Relaxed structures from a DFT study of In(NMe2)3 adsorbed on hydroxylated wurtzite ZnO(0001), with 5.6 bridging OH per nm²

They can include metastable forms and reference structures, such as a clean host or a free molecule. Learned potentials proposed many of the starting structures, and made any amorphous part.

A slab (C6H30InN3O54Zn48), relaxed in r2SCAN+rVV10 with the first 54 atoms held:
142
Lattice="11.174 0 0 -5.587 9.677 0 0 0 36" pbc="T T F"
H 0.863 1.576 5
H 6.45 1.576 5
H 0.863 4.802 5
H 6.45 4.801 5
H 0.863 8.027 5
H 6.45 8.027 5
O 0.86 1.577 5.964
O 6.447 1.577 5.964
O 3.672 3.197 5.997
O 9.259 3.197 5.997
O 0.86 4.803 5.964
O 6.447 4.803 5.964
O -1.915 6.423 5.997
O 3.672 6.423 5.997
O 0.86 8.028 5.964
O 6.447 8.029 5.964
O -1.915 9.648 5.997
O 3.672 9.649 5.997
Zn 4.475 1.585 6.592
Zn 10.062 1.585 6.592
Zn 1.898 3.19 6.626
Zn 7.486 3.19 6.626
Zn -1.112 4.81 6.592
Zn 4.475 4.81 6.592
Zn -3.688 6.416 6.626
Zn 1.899 6.416 6.626
Zn -1.112 8.036 6.592
Zn 4.475 8.036 6.592
Zn -3.688 9.642 6.626
Zn 1.898 9.642 6.626
O 4.606 1.587 8.586
O 10.193 1.587 8.586
O 1.752 3.179 8.559
O 7.339 3.179 8.559
O -0.981 4.812 8.586
O 4.606 4.812 8.586
O 1.752 6.405 8.559
O 7.339 6.405 8.559
O -0.981 8.038 8.586
O 4.606 8.038 8.586
O -3.836 9.63 8.559
O 1.752 9.63 8.559
Zn 3.638 3.2 9.166
Zn 9.225 3.2 9.166
Zn -1.949 6.425 9.166
Zn 3.638 6.425 9.166
Zn -1.949 9.651 9.166
Zn 3.638 9.651 9.166
Zn 0.864 1.565 9.272
Zn 6.451 1.565 9.272
Zn 0.864 4.791 9.272
Zn 6.451 4.79 9.272
Zn 0.864 8.016 9.272
Zn 6.451 8.016 9.272
O 9.206 0.014 11.134
O 3.593 3.215 11.144
O -1.928 6.376 11.133
O 3.597 6.452 11.122
O 6.423 1.625 11.186
O 9.22 3.184 11.176
O 0.887 4.803 11.237
O 6.41 4.776 11.196
O 0.863 8.034 11.212
O 6.482 8.03 11.207
O -1.961 9.59 11.157
O 0.874 1.554 11.268
Zn 4.535 1.577 11.695
Zn 4.564 8.055 11.678
Zn 7.345 0.007 11.796
Zn 10.152 1.583 11.848
Zn -0.998 4.787 11.831
Zn 4.528 4.848 11.766
Zn 7.394 6.368 11.778
Zn -1.01 7.976 11.816
Zn 1.784 3.19 11.921
Zn 7.37 3.2 11.9
Zn 1.791 6.436 11.918
Zn -3.771 9.617 11.926
O 4.445 1.563 13.627
O 4.634 8.153 13.602
O 7.294 0.161 13.722
O 4.435 4.949 13.707
O 7.377 6.29 13.701
O -0.927 4.738 13.797
O -0.971 7.864 13.778
O 10.168 1.539 13.862
O 1.803 3.168 13.937
O 7.334 3.226 13.853
O 1.79 6.509 13.879
O -3.729 9.526 13.964
Zn 3.733 3.241 14.287
Zn 6.422 7.863 14.294
Zn -1.779 9.548 14.347
Zn 3.547 9.611 14.298
Zn 9.197 3.176 14.409
Zn -1.965 6.308 14.44
Zn 0.869 1.509 14.49
Zn 6.238 1.659 14.517
Zn 6.266 4.813 14.523
Zn 0.897 4.875 14.504
Zn 3.706 6.644 14.488
Zn 0.908 8.205 14.536
O 5.317 3.209 15.663
O 5.579 6.542 15.696
O 2.837 8.264 15.682
O -0.196 9.64 15.687
O -2.466 5.897 16.275
O -1.902 3.359 16.389
H -3.388 6.155 16.388
N 0.781 1.397 16.536
H -2.214 4.321 16.457
H 5.627 9.074 16.541
H 5.299 3.195 16.624
H 2.925 3.877 16.553
N 1.081 4.92 16.557
H 3.082 5.639 16.626
H 5.485 6.65 16.647
H 2.924 8.402 16.629
H -0.289 9.586 16.642
H 2.372 0.012 16.724
H 9.978 0.667 16.66
H 2.873 1.71 16.699
H 1.112 7.022 16.809
H -0.512 6.279 16.92
C -0.187 0.383 16.973
C 2.48 4.784 16.97
C 2.1 1.025 17.059
C 0.544 6.154 17.166
In -0.067 3.26 17.325
H 10.981 0.271 18.068
H 2.583 4.746 18.065
H 2.126 1.018 18.157
H 0.637 6.122 18.261
H 8.874 3.493 19.332
N -0.21 3.315 19.384
H 1.826 2.963 19.764
C -1.512 3.092 19.973
H 9.438 2.023 20.152
C 0.844 2.77 20.204
H 0.762 1.679 20.372
H -1.586 3.597 20.949
H 0.839 3.237 21.202

A slab (C6H30InN3O54Zn48), relaxed in r2SCAN+rVV10 with the first 54 atoms held:
142
Lattice="11.174 0 0 -5.587 9.677 0 0 0 36" pbc="T T F"
H 0.863 1.576 5
H 6.45 1.576 5
H 0.863 4.802 5
H 6.45 4.801 5
H 0.863 8.027 5
H 6.45 8.027 5
O 0.86 1.577 5.964
O 6.447 1.577 5.964
O 3.672 3.197 5.997
O 9.259 3.197 5.997
O 0.86 4.803 5.964
O 6.447 4.803 5.964
O -1.915 6.423 5.997
O 3.672 6.423 5.997
O 0.86 8.028 5.964
O 6.447 8.029 5.964
O -1.915 9.648 5.997
O 3.672 9.649 5.997
Zn 4.475 1.585 6.592
Zn 10.062 1.585 6.592
Zn 1.898 3.19 6.626
Zn 7.486 3.19 6.626
Zn -1.112 4.81 6.592
Zn 4.475 4.81 6.592
Zn -3.688 6.416 6.626
Zn 1.899 6.416 6.626
Zn -1.112 8.036 6.592
Zn 4.475 8.036 6.592
Zn -3.688 9.642 6.626
Zn 1.898 9.642 6.626
O 4.606 1.587 8.586
O 10.193 1.587 8.586
O 1.752 3.179 8.559
O 7.339 3.179 8.559
O -0.981 4.812 8.586
O 4.606 4.812 8.586
O 1.752 6.405 8.559
O 7.339 6.405 8.559
O -0.981 8.038 8.586
O 4.606 8.038 8.586
O -3.836 9.63 8.559
O 1.752 9.63 8.559
Zn 3.638 3.2 9.166
Zn 9.225 3.2 9.166
Zn -1.949 6.425 9.166
Zn 3.638 6.425 9.166
Zn -1.949 9.651 9.166
Zn 3.638 9.651 9.166
Zn 0.864 1.565 9.272
Zn 6.451 1.565 9.272
Zn 0.864 4.791 9.272
Zn 6.451 4.79 9.272
Zn 0.864 8.016 9.272
Zn 6.451 8.016 9.272
O 3.603 0.014 11.126
O 3.597 3.237 11.115
O 9.246 3.151 11.138
O -1.992 6.41 11.13
O 3.619 6.457 11.148
O 0.872 1.567 11.237
O 6.44 1.572 11.218
O 0.886 4.804 11.186
O 6.494 4.763 11.228
O 0.85 8.058 11.194
O 3.619 9.62 11.184
O 6.435 7.991 11.267
Zn 4.539 1.641 11.75
Zn -1.003 4.797 11.707
Zn 4.569 4.825 11.7
Zn -1.048 8.05 11.666
Zn 10.16 1.545 11.821
Zn 1.757 6.433 11.842
Zn 7.429 3.136 11.881
Zn 1.791 3.211 11.909
Zn 7.382 6.378 11.921
Zn 4.546 8.027 11.884
Zn -3.796 9.621 11.873
Zn 1.772 9.643 11.917
O -0.952 4.819 13.622
O 4.644 4.912 13.631
O -1.146 8.09 13.588
O 4.45 1.768 13.68
O 10.199 1.482 13.803
O 1.685 6.523 13.77
O 7.534 3.062 13.858
O 1.768 3.228 13.856
O 4.547 7.99 13.92
O -3.768 9.57 13.871
O 1.692 9.658 13.884
O 7.417 6.29 13.958
Zn 3.727 0.071 14.296
Zn 6.428 4.608 14.337
Zn 3.521 6.343 14.309
Zn -1.807 6.409 14.282
Zn 0.919 1.568 14.378
Zn -1.747 3.208 14.378
Zn 6.241 1.602 14.543
Zn 3.661 3.409 14.523
Zn 6.448 7.95 14.478
Zn 0.625 8.056 14.469
Zn 3.56 9.643 14.477
Zn 0.823 4.861 14.673
O 5.228 0.067 15.699
O 5.535 3.3 15.692
O 2.788 4.96 15.712
O -0.28 6.537 15.703
O -0.592 3.565 15.996
O 0.919 1.497 16.386
H 0.399 2.341 16.494
H -0.883 4.314 16.526
N 6.569 7.927 16.534
N 3.458 9.614 16.539
H 5.037 0.184 16.634
H 5.576 3.374 16.649
H -0.375 6.762 16.633
H -2.55 7.381 16.554
H 3.159 7.515 16.587
H -2.87 9.125 16.627
H 7.345 1.193 16.744
H 2.881 4.941 16.668
H 6.793 5.832 16.72
H 5.115 6.394 16.704
H 1.676 8.479 16.687
H 8.919 2.036 16.786
C -3.22 8.148 16.969
C 2.727 8.429 17.003
C 8.386 1.132 17.091
C 6.121 6.635 17.06
In 5.488 9.635 17.307
H -3.129 8.119 18.065
H 2.729 8.342 18.099
H 8.357 1.105 18.192
H 6.122 6.611 18.159
H 1.041 1.94 19.262
N 0.098 0.068 19.364
H 4.605 7.997 19.805
C 0.381 1.373 19.924
H -0.524 1.985 20.099
C 4.795 8.992 20.217
H 3.813 9.476 20.384
H 0.887 1.274 20.896
H 5.243 8.85 21.213

A slab (H12O54Zn48), relaxed in r2SCAN+rVV10 with the first 54 atoms held:
114
Lattice="11.174 0 0 -5.587 9.677 0 0 0 29" pbc="T T F"
H 0.863 1.576 5
H 6.45 1.576 5
H 0.863 4.802 5
H 6.45 4.801 5
H 0.863 8.027 5
H 6.45 8.027 5
O 0.86 1.577 5.964
O 6.447 1.577 5.964
O 3.672 3.197 5.997
O 9.259 3.197 5.997
O 0.86 4.803 5.964
O 6.447 4.803 5.964
O -1.915 6.423 5.997
O 3.672 6.423 5.997
O 0.86 8.028 5.964
O 6.447 8.029 5.964
O -1.915 9.648 5.997
O 3.672 9.649 5.997
Zn 4.475 1.585 6.592
Zn 10.062 1.585 6.592
Zn 1.898 3.19 6.626
Zn 7.486 3.19 6.626
Zn -1.112 4.81 6.592
Zn 4.475 4.81 6.592
Zn -3.688 6.416 6.626
Zn 1.899 6.416 6.626
Zn -1.112 8.036 6.592
Zn 4.475 8.036 6.592
Zn -3.688 9.642 6.626
Zn 1.898 9.642 6.626
O 4.606 1.587 8.586
O 10.193 1.587 8.586
O 1.752 3.179 8.559
O 7.339 3.179 8.559
O -0.981 4.812 8.586
O 4.606 4.812 8.586
O 1.752 6.405 8.559
O 7.339 6.405 8.559
O -0.981 8.038 8.586
O 4.606 8.038 8.586
O -3.836 9.63 8.559
O 1.752 9.63 8.559
Zn 3.638 3.2 9.166
Zn 9.225 3.2 9.166
Zn -1.949 6.425 9.166
Zn 3.638 6.425 9.166
Zn -1.949 9.651 9.166
Zn 3.638 9.651 9.166
Zn 0.864 1.565 9.272
Zn 6.451 1.565 9.272
Zn 0.864 4.791 9.272
Zn 6.451 4.79 9.272
Zn 0.864 8.016 9.272
Zn 6.451 8.016 9.272
O 3.605 0.007 11.136
O 3.604 3.212 11.117
O 9.225 3.18 11.127
O 3.581 6.404 11.122
O 3.593 9.601 11.147
O 0.883 1.58 11.212
O 6.459 1.562 11.231
O 0.866 4.794 11.198
O 6.5 4.8 11.24
O -2.004 6.411 11.152
O 0.85 8.073 11.206
O 6.459 8.022 11.268
Zn 10.153 1.545 11.691
Zn -1.013 4.804 11.748
Zn 4.569 4.806 11.697
Zn -1.048 8.046 11.694
Zn 4.554 1.626 11.762
Zn 4.536 7.988 11.752
Zn 1.795 3.204 11.924
Zn 7.412 3.153 11.88
Zn 1.731 6.431 11.855
Zn -3.789 9.667 11.906
Zn 7.376 6.413 11.97
Zn 1.784 9.639 11.972
O 10.151 1.455 13.622
O 4.643 4.86 13.623
O -1.144 8.073 13.62
O 4.517 1.727 13.7
O -1.006 4.795 13.68
O 4.502 7.851 13.718
O 1.636 6.512 13.784
O 1.813 0.021 13.918
O 7.508 3.102 13.863
O 1.798 3.194 13.863
O 1.809 9.645 13.976
O 7.35 6.417 14.08
Zn 3.729 0.063 14.31
Zn -1.766 3.13 14.299
Zn 3.487 6.281 14.288
Zn -1.837 6.408 14.35
Zn 6.419 4.657 14.37
Zn 6.323 8.12 14.41
Zn 3.721 9.545 14.358
Zn 0.739 1.635 14.489
Zn 3.682 3.363 14.506
Zn 0.627 8.058 14.54
Zn 6.295 1.595 14.579
Zn 0.816 4.833 14.693
O 5.284 0.009 15.698
O -0.241 3.078 15.706
O 5.561 3.297 15.716
O 2.795 4.943 15.712
O -0.296 6.467 15.73
O 5.302 9.404 15.723
H -0.387 2.94 16.646
H 5.568 3.373 16.674
H 2.941 5.033 16.657
H -0.424 6.523 16.681
H 5.198 9.259 16.667
H -0.427 9.673 16.65
